Relaxed structures from a DFT study of interstitial Si at the Si core of the basal 90° Shockley partial in SiC (P63mc)

They can include metastable forms and reference structures, such as a clean host or a free molecule. Learned potentials proposed many of the starting structures, and made any amorphous part.

The defect in the dipole's cell (C448Si449, charge -1, net moment 1 μB), relaxed in r2SCAN:
897
Lattice="19.5527 -20.1928 -1.5565 17.7566 20.1928 1.5522 0 0 12.3107" pbc="T T T"
Si 8.977 -2.39 -0.185
C 8.892 -5.511 -0.063
C 17.6 -17.966 -0.002
Si 19.384 -17.342 -0.001
C 19.461 -15.449 -0.007
Si 15.937 -14.805 -0.008
Si 21.246 -14.822 -0.009
C 15.967 -12.913 -0.009
C 21.284 -12.92 -0.013
Si 14.2 -12.29 -0.011
Si 19.51 -12.291 -0.011
Si 24.853 -12.301 -0.021
C 14.199 -10.414 -0.013
C 19.516 -10.399 -0.012
C 24.865 -10.389 -0.018
Si 12.424 -9.803 -0.014
Si 17.736 -9.773 -0.012
Si 23.08 -9.752 -0.015
Si 28.434 -9.749 -0.019
C 12.407 -7.927 -0.02
C 17.711 -7.88 -0.012
C 23.068 -7.844 -0.015
C 28.45 -7.819 -0.015
Si 8.883 -7.361 -0.036
Si 14.164 -7.293 -0.013
Si 19.479 -7.245 -0.012
Si 24.85 -7.188 -0.016
Si 30.258 -7.221 -0.005
C 14.122 -5.414 -0.011
C 19.418 -5.355 -0.012
C 24.808 -5.285 -0.016
C 30.312 -5.332 0.007
Si 10.644 -4.894 -0.021
Si 5.418 -4.815 -0.021
Si 15.864 -4.755 -0.01
Si 21.181 -4.706 -0.014
Si 32.142 -4.708 0.008
Si 26.592 -4.585 0.01
C 10.653 -3.062 -0.011
C 5.506 -2.929 -0.018
C 15.759 -2.863 -0.004
C 21.048 -2.81 -0.016
Si 13.978 -2.259 0
Si 3.809 -2.239 0.013
Si 19.236 -2.198 -0.01
Si 24.519 -2.106 0.035
C 13.771 -0.37 0.024
C 19.021 -0.313 -0.006
C 36.048 -0.306 0.007
C 30.84 -0.224 -0.004
C 32.372 -2.819 0.053
C 26.362 -2.677 0.106
Si 30.639 -2.158 0.07
C 4.071 -0.345 0.075
Si 5.942 0.244 0.124
Si 11.982 0.227 0.068
Si 27.157 0.5 0.323
Si 9.404 0.203 1.2
C 8.08 -3.032 1.363
Si 25.057 0.53 1.391
C 8.964 2.095 1.412
C 20.247 -17.979 1.541
C 22.124 -15.464 1.531
C 16.807 -15.438 1.532
Si 18.584 -14.813 1.53
Si 23.922 -14.846 1.522
C 13.321 -12.895 1.53
C 18.621 -12.916 1.528
C 23.954 -12.934 1.52
Si 16.852 -12.29 1.528
Si 22.177 -12.293 1.525
C 11.545 -10.422 1.526
C 16.855 -10.406 1.527
C 22.188 -10.393 1.525
C 27.54 -10.4 1.519
Si 9.77 -9.817 1.522
Si 15.078 -9.788 1.527
Si 20.403 -9.764 1.527
Si 25.76 -9.742 1.521
C 9.763 -7.951 1.51
C 15.055 -7.903 1.525
C 20.382 -7.865 1.527
C 25.762 -7.82 1.522
Si 11.526 -7.335 1.525
Si 16.815 -7.264 1.527
Si 22.158 -7.224 1.525
Si 27.551 -7.166 1.523
C 6.264 -5.46 1.516
C 11.506 -5.472 1.527
C 16.759 -5.378 1.529
C 22.099 -5.332 1.525
C 27.559 -5.242 1.525
Si 8.034 -4.882 1.457
Si 13.236 -4.795 1.527
Si 18.511 -4.73 1.528
Si 23.87 -4.668 1.526
Si 29.411 -4.663 1.531
C 2.916 -2.874 1.546
C 13.16 -2.903 1.538
C 18.388 -2.837 1.53
C 29.522 -2.779 1.531
Si 6.384 -2.36 1.526
Si 11.393 -2.315 1.524
Si 16.591 -2.221 1.538
Si 21.883 -2.173 1.539
Si 27.704 -2.051 1.492
C 21.641 -0.291 1.532
C 33.449 -0.289 1.549
Si 19.856 0.329 1.539
Si 29.972 0.375 1.522
C 14.366 2.175 1.547
C 19.696 2.222 1.539
C 24.887 2.388 1.537
Si 5.187 2.8 1.546
Si 10.746 2.758 1.514
Si 16.137 2.82 1.543
Si 21.44 2.869 1.538
Si 31.861 2.88 1.548
C 5.251 4.701 1.536
C 10.683 4.661 1.529
C 16.056 4.711 1.54
C 21.377 4.754 1.543
C 31.92 4.769 1.547
Si 7.057 5.314 1.508
Si 12.463 5.316 1.537
Si 17.826 5.355 1.54
Si 28.416 5.44 1.548
C 7.077 7.236 1.525
C 12.44 7.226 1.539
C 17.792 7.249 1.541
C 23.108 7.287 1.547
C 28.419 7.308 1.543
Si 10.652 7.858 1.537
Si 16.009 7.868 1.542
Si 21.334 7.888 1.543
Si 26.645 7.905 1.546
C 10.659 9.774 1.542
C 16.009 9.76 1.544
C 21.327 9.765 1.542
C 26.641 9.768 1.537
Si 14.233 10.397 1.545
Si 19.558 10.394 1.543
Si 24.867 10.377 1.539
C 24.867 12.245 1.535
C 19.578 12.284 1.546
Si 21.353 12.896 1.543
C 21.401 14.777 1.545
C 23.694 -2.778 1.553
Si 33.232 -2.181 1.576
C 11.15 -0.425 1.589
C 1.37 -0.317 1.56
C 16.368 -0.334 1.555
Si 3.169 0.303 1.572
Si 14.553 0.282 1.58
Si 35.215 0.333 1.551
C 3.364 2.196 1.554
C 30.086 2.277 1.562
Si 26.647 2.971 1.59
C 26.652 4.834 1.569
Si 23.13 5.41 1.551
C 14.264 12.301 1.551
Si 16.052 12.925 1.55
C 16.122 14.817 1.556
Si 17.915 15.447 1.554
C 18.049 17.341 1.562
Si 16.307 17.99 1.566
C 28.173 -0.216 1.724
C 6.754 -0.523 1.759
C 8.283 -0.529 2.473
Si 8.813 -2.361 2.906
Si 8.883 -7.347 3.045
C 8.881 -5.486 3.02
Si 10.618 -4.838 3.048
C 26.581 -2.668 3.03
Si 24.669 -2.112 3.025
C 30.841 -0.256 3.039
C 24.372 -0.233 2.989
Si 22.525 0.359 3.04
Si 7.941 2.722 2.972
C 7.953 4.645 3.026
C 17.583 -17.968 3.075
Si 19.373 -17.344 3.075
C 19.455 -15.45 3.071
Si 15.945 -14.793 3.071
Si 21.242 -14.822 3.068
C 15.973 -12.906 3.069
C 21.281 -12.92 3.065
Si 14.202 -12.291 3.07
Si 19.508 -12.291 3.067
Si 24.855 -12.304 3.057
C 14.201 -10.416 3.067
C 19.515 -10.399 3.066
C 24.866 -10.392 3.061
Si 12.427 -9.808 3.064
Si 17.735 -9.774 3.067
Si 23.082 -9.751 3.063
Si 28.433 -9.75 3.06
C 12.412 -7.937 3.059
C 17.711 -7.881 3.066
C 23.072 -7.84 3.063
C 28.445 -7.82 3.066
Si 14.166 -7.294 3.062
Si 19.479 -7.246 3.066
Si 24.857 -7.186 3.061
Si 30.245 -7.206 3.078
C 14.124 -5.416 3.062
C 19.418 -5.357 3.066
C 24.827 -5.277 3.057
C 30.28 -5.296 3.091
Si 5.42 -4.821 3.065
Si 15.862 -4.753 3.067
Si 21.18 -4.708 3.065
Si 32.112 -4.702 3.081
Si 26.626 -4.593 3.055
C 5.514 -2.943 3.074
C 10.576 -2.943 3.054
C 15.752 -2.86 3.073
C 21.036 -2.818 3.071
C 32.225 -2.808 3.091
Si 13.967 -2.253 3.082
Si 3.807 -2.249 3.083
Si 19.231 -2.202 3.072
Si 30.44 -2.119 3.087
C 13.683 -0.37 3.137
C 3.989 -0.35 3.114
C 19.011 -0.317 3.07
C 36.049 -0.305 3.1
Si 5.776 0.241 3.147
Si 0.535 0.32 3.107
Si 17.221 0.309 3.083
Si 32.589 0.35 3.069
C 6.074 2.133 3.068
C 11.652 2.118 3.084
C 17.049 2.203 3.079
C 22.331 2.248 3.074
C 32.716 2.247 3.086
C 27.518 2.372 3.143
Si 2.497 2.833 3.097
Si 13.441 2.781 3.087
Si 18.803 2.843 3.075
Si 24.053 2.927 3.09
Si 34.491 2.863 3.084
Si 29.273 2.982 3.094
C 13.368 4.68 3.078
C 18.725 4.73 3.078
C 24.015 4.801 3.095
C 29.294 4.838 3.085
Si 9.756 5.283 3.064
Si 15.148 5.334 3.08
Si 20.486 5.375 3.079
Si 25.772 5.436 3.101
Si 31.065 5.421 3.085
C 9.756 7.211 3.074
C 15.118 7.236 3.08
C 20.455 7.263 3.08
C 25.762 7.305 3.088
Si 7.977 7.871 3.067
Si 13.331 7.858 3.081
Si 18.677 7.877 3.08
Si 23.988 7.901 3.084
Si 29.304 7.904 3.083
C 13.336 9.761 3.084
C 18.673 9.763 3.082
C 23.982 9.767 3.079
Si 11.558 10.414 3.085
Si 16.901 10.396 3.083
Si 22.211 10.388 3.08
C 11.585 12.327 3.095
C 16.929 12.292 3.088
C 22.221 12.267 3.08
Si 13.384 12.939 3.094
Si 18.709 12.915 3.087
Si 23.994 12.864 3.073
C 13.451 14.831 3.106
C 18.773 14.803 3.091
Si 20.555 15.425 3.087
Si 15.26 15.459 3.102
C 15.42 17.352 3.122
Si 18.943 17.977 3.103
Si 11.811 0.217 3.185
Si 27.874 0.558 3.435
Si 8.343 0.213 4.293
C 8.066 -3.012 4.496
Si 29.972 0.524 4.489
C 8.795 2.082 4.503
C 20.242 -17.978 4.613
C 22.122 -15.462 4.605
C 16.803 -15.442 4.611
Si 18.582 -14.815 4.611
Si 23.921 -14.845 4.597
C 13.317 -12.903 4.609
C 18.62 -12.918 4.607
C 23.953 -12.934 4.596
Si 16.851 -12.291 4.609
Si 22.177 -12.293 4.602
C 11.545 -10.423 4.604
C 16.854 -10.406 4.607
C 22.188 -10.392 4.602
C 27.538 -10.402 4.597
Si 9.77 -9.819 4.598
Si 15.078 -9.787 4.606
Si 20.405 -9.762 4.604
Si 25.759 -9.743 4.6
C 9.764 -7.954 4.583
C 15.054 -7.901 4.603
C 20.386 -7.862 4.604
C 25.759 -7.82 4.602
Si 11.525 -7.333 4.589
Si 16.814 -7.265 4.605
Si 22.164 -7.219 4.602
Si 27.546 -7.165 4.606
C 6.265 -5.467 4.598
C 11.504 -5.467 4.581
C 16.757 -5.379 4.606
C 22.113 -5.322 4.601
C 27.536 -5.236 4.613
Si 8.026 -4.873 4.556
Si 13.242 -4.806 4.601
Si 18.508 -4.731 4.604
Si 23.895 -4.661 4.595
Si 29.349 -4.603 4.612
C 2.924 -2.869 4.625
C 13.174 -2.925 4.61
C 18.378 -2.84 4.605
C 23.789 -2.761 4.581
C 29.352 -2.634 4.617
Si 11.411 -2.369 4.624
Si 6.388 -2.301 4.61
Si 16.587 -2.222 4.612
Si 21.923 -2.172 4.591
Si 33.156 -2.18 4.623
Si 27.368 -2.059 4.645
C 16.378 -0.335 4.618
C 21.661 -0.293 4.57
C 33.386 -0.288 4.627
Si 14.577 0.284 4.637
Si 19.863 0.326 4.595
Si 35.182 0.332 4.63
Si 25.095 0.387 4.582
C 3.379 2.191 4.639
C 14.381 2.178 4.62
C 19.697 2.22 4.61
C 24.939 2.287 4.621
C 30.136 2.379 4.629
Si 10.677 2.686 4.597
Si 5.208 2.786 4.629
Si 16.143 2.823 4.617
Si 21.442 2.865 4.609
Si 31.888 2.922 4.627
C 10.65 4.62 4.609
C 5.258 4.691 4.616
C 16.059 4.712 4.617
C 21.377 4.752 4.615
C 26.65 4.829 4.644
C 31.937 4.797 4.624
Si 7.064 5.3 4.587
Si 12.446 5.296 4.614
Si 17.828 5.356 4.616
Si 23.128 5.415 4.621
Si 28.418 5.433 4.633
C 7.08 7.228 4.603
C 12.432 7.214 4.617
C 17.793 7.25 4.618
C 23.106 7.29 4.62
C 28.42 7.304 4.624
Si 10.65 7.857 4.614
Si 16.01 7.868 4.619
Si 21.333 7.889 4.619
Si 26.646 7.905 4.624
C 10.657 9.772 4.62
C 16.01 9.76 4.621
C 21.327 9.766 4.619
C 26.641 9.767 4.614
Si 14.234 10.399 4.623
Si 19.558 10.394 4.621
Si 24.868 10.38 4.616
C 14.266 12.301 4.63
C 19.579 12.282 4.624
C 24.868 12.25 4.611
Si 16.054 12.923 4.629
Si 21.353 12.895 4.621
C 16.124 14.815 4.637
C 21.402 14.775 4.623
Si 17.917 15.447 4.634
C 18.052 17.343 4.647
C 6.602 -0.403 4.689
C 1.391 -0.318 4.652
Si 3.2 0.299 4.673
Si 26.656 2.967 4.667
Si 16.31 17.99 4.652
C 11.019 -0.538 4.834
C 26.868 -0.228 4.78
C 9.481 -0.557 5.513
Si 8.977 -2.39 5.971
C 17.588 -17.969 6.15
C 19.457 -15.451 6.149
Si 21.244 -14.824 6.146
C 15.966 -12.916 6.146
C 21.283 -12.921 6.142
Si 14.199 -12.291 6.147
Si 19.509 -12.292 6.144
Si 24.852 -12.303 6.134
C 14.199 -10.415 6.144
C 19.516 -10.4 6.143
C 24.864 -10.392 6.139
Si 12.424 -9.804 6.142
Si 17.736 -9.774 6.144
Si 23.081 -9.751 6.141
Si 28.433 -9.752 6.138
C 12.406 -7.928 6.136
C 17.711 -7.881 6.143
C 23.07 -7.841 6.142
C 28.444 -7.822 6.143
Si 8.883 -7.361 6.12
Si 14.164 -7.293 6.142
Si 19.48 -7.245 6.142
Si 24.854 -7.189 6.142
Si 30.243 -7.204 6.139
C 8.892 -5.511 6.093
C 14.121 -5.415 6.145
C 19.419 -5.356 6.141
C 24.82 -5.279 6.144
C 30.273 -5.289 6.14
Si 10.644 -4.894 6.135
Si 5.42 -4.816 6.135
Si 15.862 -4.755 6.145
Si 21.181 -4.707 6.136
Si 32.101 -4.694 6.15
C 10.653 -3.062 6.145
C 5.509 -2.93 6.138
C 21.04 -2.814 6.121
Si 19.232 -2.201 6.136
Si 24.618 -2.111 6.148
Si 30.388 -2.112 6.148
C 19.018 -0.315 6.14
C 24.205 -0.255 6.089
C 30.654 -0.224 6.104
Si 22.459 0.352 6.116
Si 32.508 0.359 6.142
C 11.679 2.119 6.14
C 22.32 2.249 6.142
Si 7.953 2.726 6.09
Si 24.044 2.935 6.143
C 7.957 4.648 6.125
Si 9.756 5.286 6.143
Si 7.977 7.871 6.145
Si 19.376 -17.344 6.152
Si 15.933 -14.808 6.15
Si 26.616 -4.607 6.173
C 15.756 -2.864 6.152
C 32.192 -2.79 6.151
C 26.557 -2.684 6.223
Si 13.976 -2.259 6.156
Si 3.813 -2.239 6.169
C 13.77 -0.37 6.179
C 4.075 -0.346 6.231
C 36.041 -0.306 6.159
Si 11.981 0.226 6.224
Si 0.521 0.322 6.174
Si 17.214 0.308 6.158
C 6.104 2.142 6.185
C 17.046 2.202 6.157
C 32.7 2.247 6.166
C 27.493 2.352 6.222
Si 2.492 2.835 6.17
Si 13.453 2.793 6.151
Si 18.802 2.841 6.151
Si 29.256 2.927 6.184
Si 34.482 2.859 6.167
C 13.373 4.687 6.154
C 18.725 4.729 6.154
C 24.011 4.805 6.151
C 29.285 4.805 6.173
Si 15.151 5.337 6.154
Si 20.486 5.374 6.154
Si 25.771 5.44 6.174
Si 31.056 5.408 6.165
C 9.756 7.212 6.151
C 15.119 7.237 6.157
C 20.455 7.262 6.157
C 25.761 7.308 6.164
Si 13.331 7.858 6.155
Si 18.678 7.876 6.157
Si 23.988 7.902 6.158
Si 29.304 7.904 6.162
C 13.335 9.76 6.159
C 18.674 9.762 6.16
C 23.982 9.768 6.155
Si 11.557 10.414 6.159
Si 16.902 10.394 6.161
Si 22.211 10.388 6.157
C 11.583 12.328 6.165
C 16.932 12.29 6.165
C 22.221 12.267 6.158
Si 13.381 12.943 6.167
Si 18.711 12.914 6.164
Si 23.995 12.861 6.153
C 13.439 14.841 6.174
C 18.776 14.802 6.168
Si 20.558 15.427 6.166
Si 15.248 15.461 6.172
C 15.37 17.36 6.179
Si 18.952 17.978 6.182
Si 5.944 0.244 6.28
Si 27.143 0.532 6.507
Si 9.404 0.203 7.356
C 8.08 -3.032 7.519
Si 8.035 -4.882 7.613
C 23.686 -2.781 7.637
Si 25.039 0.541 7.556
C 8.964 2.095 7.568
C 20.245 -17.98 7.692
C 22.124 -15.464 7.686
C 16.806 -15.44 7.688
Si 18.583 -14.814 7.686
Si 23.922 -14.847 7.677
C 13.319 -12.902 7.687
C 18.621 -12.917 7.684
C 23.954 -12.934 7.676
Si 16.85 -12.293 7.684
Si 22.177 -12.293 7.68
C 11.545 -10.424 7.682
C 16.854 -10.408 7.682
C 22.188 -10.393 7.68
C 27.539 -10.401 7.676
Si 9.77 -9.818 7.678
Si 15.078 -9.789 7.682
Si 20.403 -9.764 7.682
Si 25.759 -9.744 7.678
C 9.763 -7.952 7.666
C 15.055 -7.904 7.68
C 20.381 -7.866 7.681
C 25.759 -7.823 7.681
Si 11.526 -7.335 7.68
Si 16.815 -7.265 7.682
Si 22.157 -7.226 7.68
Si 27.549 -7.173 7.688
C 6.264 -5.461 7.672
C 11.506 -5.472 7.683
C 16.759 -5.379 7.683
C 22.097 -5.333 7.678
C 27.553 -5.253 7.699
Si 13.236 -4.795 7.683
Si 18.511 -4.73 7.681
Si 23.867 -4.672 7.674
Si 29.398 -4.661 7.703
C 2.915 -2.874 7.698
C 13.16 -2.903 7.694
C 18.387 -2.837 7.68
C 29.474 -2.768 7.736
Si 6.384 -2.36 7.683
Si 11.393 -2.315 7.68
Si 16.59 -2.22 7.691
Si 21.877 -2.173 7.658
Si 33.2 -2.182 7.668
C 11.15 -0.425 7.745
C 1.37 -0.318 7.71
C 16.368 -0.334 7.708
C 21.634 -0.291 7.66
C 33.394 -0.287 7.667
Si 3.169 0.303 7.726
Si 14.553 0.282 7.734
Si 19.852 0.329 7.68
Si 35.185 0.332 7.688
Si 29.921 0.376 7.716
C 3.363 2.196 7.709
C 14.366 2.175 7.702
C 19.695 2.222 7.687
C 30.074 2.27 7.725
C 24.877 2.395 7.698
Si 5.187 2.8 7.7
Si 10.746 2.757 7.669
Si 16.137 2.82 7.696
Si 21.438 2.869 7.682
Si 31.849 2.876 7.711
Si 26.633 2.994 7.749
C 5.251 4.701 7.691
C 10.683 4.66 7.685
C 16.056 4.711 7.694
C 21.377 4.754 7.691
C 26.648 4.85 7.721
C 31.916 4.765 7.705
Si 7.056 5.313 7.663
Si 12.463 5.316 7.693
Si 17.826 5.354 7.693
Si 23.129 5.412 7.694
Si 28.417 5.437 7.71
C 7.077 7.236 7.681
C 12.44 7.225 7.695
C 17.792 7.249 7.696
C 23.108 7.288 7.696
C 28.42 7.307 7.701
Si 10.652 7.856 7.692
Si 16.009 7.867 7.697
Si 21.335 7.888 7.695
Si 26.646 7.905 7.702
C 10.657 9.771 7.695
C 16.009 9.759 7.699
C 21.328 9.765 7.696
C 26.641 9.768 7.692
Si 14.233 10.397 7.698
Si 19.559 10.394 7.698
Si 24.867 10.377 7.694
C 24.867 12.245 7.69
C 14.266 12.299 7.701
C 19.58 12.283 7.702
Si 16.053 12.923 7.702
Si 21.354 12.895 7.698
C 16.123 14.815 7.705
C 21.404 14.777 7.701
Si 17.916 15.446 7.706
C 18.047 17.342 7.71
Si 16.303 17.99 7.707
Si 27.646 -2.086 7.771
C 28.138 -0.249 7.847
C 6.755 -0.523 7.915
C 8.283 -0.53 8.629
C 26.369 -2.69 9.115
Si 8.813 -2.361 9.062
Si 24.542 -2.108 9.135
C 24.293 -0.219 9.13
Si 7.941 2.722 9.127
C 17.593 -17.968 9.228
Si 19.378 -17.343 9.229
C 19.457 -15.449 9.225
Si 15.941 -14.801 9.227
Si 21.243 -14.822 9.223
C 15.97 -12.912 9.225
C 21.282 -12.92 9.22
Si 14.201 -12.294 9.225
Si 19.508 -12.291 9.222
Si 24.855 -12.304 9.213
C 14.201 -10.418 9.222
C 19.515 -10.4 9.221
C 24.866 -10.391 9.218
Si 12.427 -9.808 9.22
Si 17.735 -9.775 9.221
Si 23.08 -9.753 9.219
Si 28.434 -9.75 9.218
C 12.413 -7.938 9.214
C 17.71 -7.881 9.221
C 23.067 -7.845 9.22
C 28.449 -7.82 9.225
Si 8.883 -7.348 9.2
Si 14.167 -7.294 9.217
Si 19.478 -7.246 9.22
Si 24.85 -7.192 9.219
Si 30.256 -7.219 9.222
C 8.881 -5.487 9.175
C 14.125 -5.415 9.217
C 19.416 -5.357 9.22
C 24.808 -5.289 9.218
C 30.307 -5.328 9.224
Si 5.419 -4.821 9.221
Si 10.618 -4.839 9.204
Si 15.863 -4.753 9.222
Si 21.178 -4.708 9.217
Si 32.138 -4.71 9.224
Si 26.592 -4.6 9.218
C 5.511 -2.943 9.229
C 10.576 -2.943 9.21
C 15.756 -2.859 9.229
C 21.041 -2.815 9.211
C 32.342 -2.826 9.195
Si 13.969 -2.252 9.238
Si 3.804 -2.249 9.238
Si 19.232 -2.2 9.22
Si 30.596 -2.163 9.207
C 19.012 -0.315 9.219
C 30.851 -0.275 9.186
C 36.038 -0.305 9.234
Si 17.221 0.31 9.235
Si 32.588 0.35 9.223
Si 22.479 0.368 9.179
C 6.073 2.133 9.223
C 11.653 2.118 9.24
C 17.048 2.203 9.232
C 32.714 2.244 9.244
C 22.309 2.257 9.223
Si 13.442 2.781 9.242
Si 18.802 2.844 9.227
Si 34.488 2.862 9.242
Si 24.022 2.958 9.235
C 7.953 4.645 9.181
C 13.369 4.68 9.234
C 18.726 4.731 9.231
C 24.004 4.821 9.241
C 29.29 4.817 9.247
Si 9.756 5.282 9.219
Si 15.149 5.334 9.235
Si 20.486 5.375 9.231
Si 31.058 5.41 9.245
C 9.756 7.21 9.229
C 15.118 7.236 9.236
C 20.456 7.263 9.234
C 25.761 7.308 9.244
Si 7.977 7.871 9.224
Si 13.331 7.858 9.236
Si 18.678 7.877 9.235
Si 23.987 7.901 9.237
Si 29.304 7.902 9.24
C 13.335 9.761 9.237
C 18.673 9.763 9.237
C 23.981 9.767 9.233
Si 11.558 10.415 9.233
Si 16.901 10.395 9.238
Si 22.211 10.388 9.235
C 11.583 12.329 9.233
C 16.929 12.292 9.241
C 22.221 12.267 9.236
Si 13.382 12.942 9.236
Si 18.709 12.915 9.241
Si 23.994 12.863 9.229
C 13.445 14.835 9.234
C 18.773 14.804 9.244
Si 20.555 15.425 9.241
Si 15.253 15.461 9.24
C 15.399 17.357 9.232
C 13.685 -0.37 9.292
C 3.988 -0.35 9.268
Si 5.775 0.241 9.302
Si 11.811 0.217 9.34
Si 0.528 0.32 9.252
C 27.48 2.383 9.284
Si 2.496 2.832 9.25
Si 29.25 2.945 9.264
Si 25.768 5.44 9.257
Si 18.942 17.977 9.252
Si 27.794 0.549 9.532
Si 8.343 0.213 10.449
C 9.764 -7.954 10.739
Si 11.525 -7.333 10.744
C 11.504 -5.467 10.736
Si 8.025 -4.873 10.711
C 8.065 -3.012 10.651
C 23.741 -2.759 10.738
Si 21.896 -2.165 10.747
Si 26.765 -1.937 10.746
C 21.64 -0.285 10.728
Si 29.974 0.435 10.689
Si 24.945 0.487 10.729
C 8.795 2.082 10.658
Si 7.064 5.3 10.743
C 20.245 -17.978 10.768
C 22.124 -15.462 10.761
C 16.811 -15.437 10.766
Si 18.586 -14.812 10.765
Si 23.921 -14.845 10.752
C 13.316 -12.907 10.764
C 18.622 -12.916 10.762
C 23.954 -12.933 10.752
Si 16.852 -12.292 10.763
Si 22.177 -12.293 10.757
C 11.545 -10.424 10.758
C 16.854 -10.407 10.761
C 22.187 -10.394 10.758
C 27.539 -10.402 10.753
Si 9.77 -9.819 10.753
Si 15.078 -9.786 10.76
Si 20.403 -9.763 10.759
Si 25.763 -9.739 10.755
C 15.055 -7.901 10.758
C 20.382 -7.863 10.759
C 25.766 -7.812 10.758
Si 16.815 -7.264 10.76
Si 22.158 -7.222 10.758
Si 27.556 -7.143 10.762
C 6.264 -5.467 10.753
C 16.759 -5.378 10.761
C 22.101 -5.326 10.756
C 27.563 -5.18 10.769
Si 13.243 -4.806 10.757
Si 18.51 -4.73 10.76
Si 23.876 -4.665 10.753
Si 29.456 -4.639 10.774
C 2.917 -2.868 10.779
C 13.176 -2.925 10.766
C 18.387 -2.837 10.762
C 29.94 -2.849 10.79
Si 11.412 -2.369 10.78
Si 6.387 -2.301 10.765
Si 16.593 -2.221 10.768
Si 33.217 -2.185 10.774
C 6.601 -0.403 10.844
C 1.384 -0.318 10.802
C 16.383 -0.334 10.774
C 33.418 -0.289 10.772
Si 3.196 0.298 10.826
Si 14.579 0.284 10.792
Si 19.852 0.33 10.751
Si 35.198 0.331 10.779
C 3.377 2.19 10.793
C 14.383 2.178 10.776
C 19.689 2.223 10.766
C 30.115 2.321 10.8
C 24.871 2.354 10.773
Si 10.677 2.686 10.753
Si 5.207 2.785 10.784
Si 16.145 2.823 10.772
Si 21.431 2.871 10.766
Si 31.878 2.895 10.79
Si 26.626 2.96 10.817
C 10.65 4.621 10.764
C 5.258 4.691 10.771
C 16.061 4.712 10.772
C 21.374 4.756 10.771
C 26.642 4.827 10.801
C 31.929 4.778 10.781
Si 12.446 5.296 10.77
Si 17.829 5.356 10.772
Si 23.124 5.422 10.778
Si 28.413 5.425 10.788
C 7.08 7.228 10.758
C 12.432 7.215 10.772
C 17.794 7.25 10.774
C 23.105 7.295 10.777
C 28.418 7.3 10.779
Si 10.65 7.858 10.769
Si 16.011 7.868 10.774
Si 21.332 7.891 10.774
Si 26.645 7.903 10.781
C 10.658 9.774 10.772
C 16.009 9.761 10.776
C 21.326 9.766 10.774
C 26.641 9.766 10.771
Si 14.233 10.4 10.776
Si 19.557 10.395 10.776
Si 24.867 10.378 10.771
C 24.868 12.249 10.767
C 14.263 12.304 10.778
C 19.577 12.284 10.779
Si 16.052 12.926 10.779
Si 21.352 12.895 10.776
C 16.121 14.819 10.782
C 21.401 14.776 10.778
Si 17.914 15.448 10.783
C 18.046 17.345 10.789
Si 16.301 17.99 10.785
C 26.64 -0.072 10.866
C 11.019 -0.538 10.989
Si 28.766 -1.477 11.082
C 9.481 -0.557 11.668
Si 7.952 2.726 12.246
C 24.156 -0.24 12.259
Si 0.525 0.322 12.33
Si 17.215 0.309 12.318
Si 22.428 0.362 12.289
Si 32.603 0.366 12.325
C 6.104 2.142 12.34
C 11.679 2.119 12.295
C 17.046 2.202 12.315
C 22.303 2.257 12.305
C 32.729 2.253 12.325
Si 2.494 2.836 12.326
Si 13.454 2.793 12.306
Si 18.802 2.841 12.311
Si 29.249 2.918 12.337
Si 34.498 2.866 12.322
Si 24.022 2.956 12.311
C 7.957 4.648 12.28
C 13.374 4.687 12.309
C 18.726 4.729 12.312
C 24.003 4.819 12.316
C 29.281 4.798 12.325
Si 9.756 5.286 12.299
Si 15.152 5.337 12.309
Si 20.487 5.374 12.313
Si 25.769 5.435 12.334
Si 31.053 5.402 12.318
C 9.757 7.213 12.306
C 15.12 7.237 12.312
C 20.455 7.263 12.314
C 25.761 7.305 12.322
Si 7.977 7.871 12.3
Si 13.332 7.858 12.31
Si 18.678 7.877 12.314
Si 23.987 7.9 12.317
Si 29.304 7.903 12.315
C 13.337 9.76 12.313
C 18.672 9.763 12.315
C 23.981 9.767 12.311
Si 11.561 10.412 12.314
Si 16.9 10.396 12.316
Si 22.211 10.387 12.313
C 11.589 12.321 12.319
C 16.927 12.293 12.319
C 22.221 12.267 12.314
Si 13.384 12.94 12.321
Si 18.708 12.916 12.318
Si 23.994 12.861 12.308
C 13.452 14.836 12.326
C 18.771 14.805 12.322
Si 20.555 15.428 12.32
Si 15.259 15.461 12.326
C 15.411 17.355 12.33
Si 18.943 17.978 12.334
C 27.486 2.336 12.365
